Relaxed surfaces of ZrTaN (P4/nmm)

Miller indices refer to the conventional cell with roughly a = 3.3 Å, c = 7.9 Å. A slab's termination, or an adsorbate's site, needn't be the most stable one. Unless it was free, the lattice is the bulk crystal's, which may come from another functional.

A (313) slab (22 N, 22 Ta and 22 Zr atoms), relaxed in r2SCAN:
66
Lattice="8.4658 0 0 -1.3175 10.4786 0 0 0 25.9097" pbc="T T F"
Ta 2.713 6.913 7.836
Zr 5.212 5.438 7.907
N -1.119 9.104 7.899
Ta 0.785 9.028 8.236
Zr 7.97 0.435 8.661
Ta 2.711 4.086 8.66
N 7.09 5.758 8.716
N 4.472 7.388 8.696
Zr 5.142 2.169 8.807
Ta 0.583 5.864 9.19
Zr 6.551 7.811 9.429
N 7.13 2.469 9.576
Zr 3.758 9.419 9.606
Ta 2.532 0.891 9.671
N 4.531 4.27 9.654
Ta 0.658 2.829 10.148
N 5.858 9.785 10.428
Zr 6.565 4.503 10.514
N 4.48 1.08 10.589
Zr 3.796 6.293 10.658
Ta 1.237 8.08 10.714
Ta -0.598 10.018 11.228
Zr 6.557 1.312 11.48
Zr 3.793 3.158 11.537
N 5.846 6.589 11.461
N 3.209 8.386 11.552
Ta 1.206 4.938 11.735
Ta -0.682 6.837 12.207
N 5.849 3.388 12.43
Zr 5.26 8.655 12.445
Zr 2.471 10.418 12.453
N 3.191 5.179 12.568
Ta 1.231 1.766 12.669
Ta 7.796 3.627 13.241
N 5.835 0.213 13.342
N 3.178 2.005 13.479
Zr 5.238 5.453 13.457
Zr 2.449 7.216 13.465
Ta -0.075 9.034 13.703
Ta 7.821 0.455 14.175
Zr 5.234 2.235 14.373
Zr 2.47 4.08 14.43
N 4.5 7.485 14.358
N 1.863 9.282 14.448
Ta -0.158 5.853 14.681
Ta 6.472 7.791 15.196
N 4.547 4.313 15.321
Zr 3.913 9.579 15.251
Zr 2.462 0.89 15.396
N 1.851 6.086 15.482
Ta -0.097 2.564 15.761
Ta 6.495 4.502 16.239
N 4.496 1.122 16.256
N 1.897 2.924 16.334
Zr 3.951 6.452 16.304
Zr 1.158 8.06 16.481
Ta 7.126 10.007 16.72
Zr 3.884 3.223 17.103
Ta 6.315 1.307 17.249
Zr 1.057 4.958 17.248
N 3.238 8.483 17.214
N 0.619 10.113 17.193
Ta 6.924 6.843 17.674
N 0.362 6.768 18.01
Zr 2.497 10.433 18.002
Ta 4.996 8.958 18.074
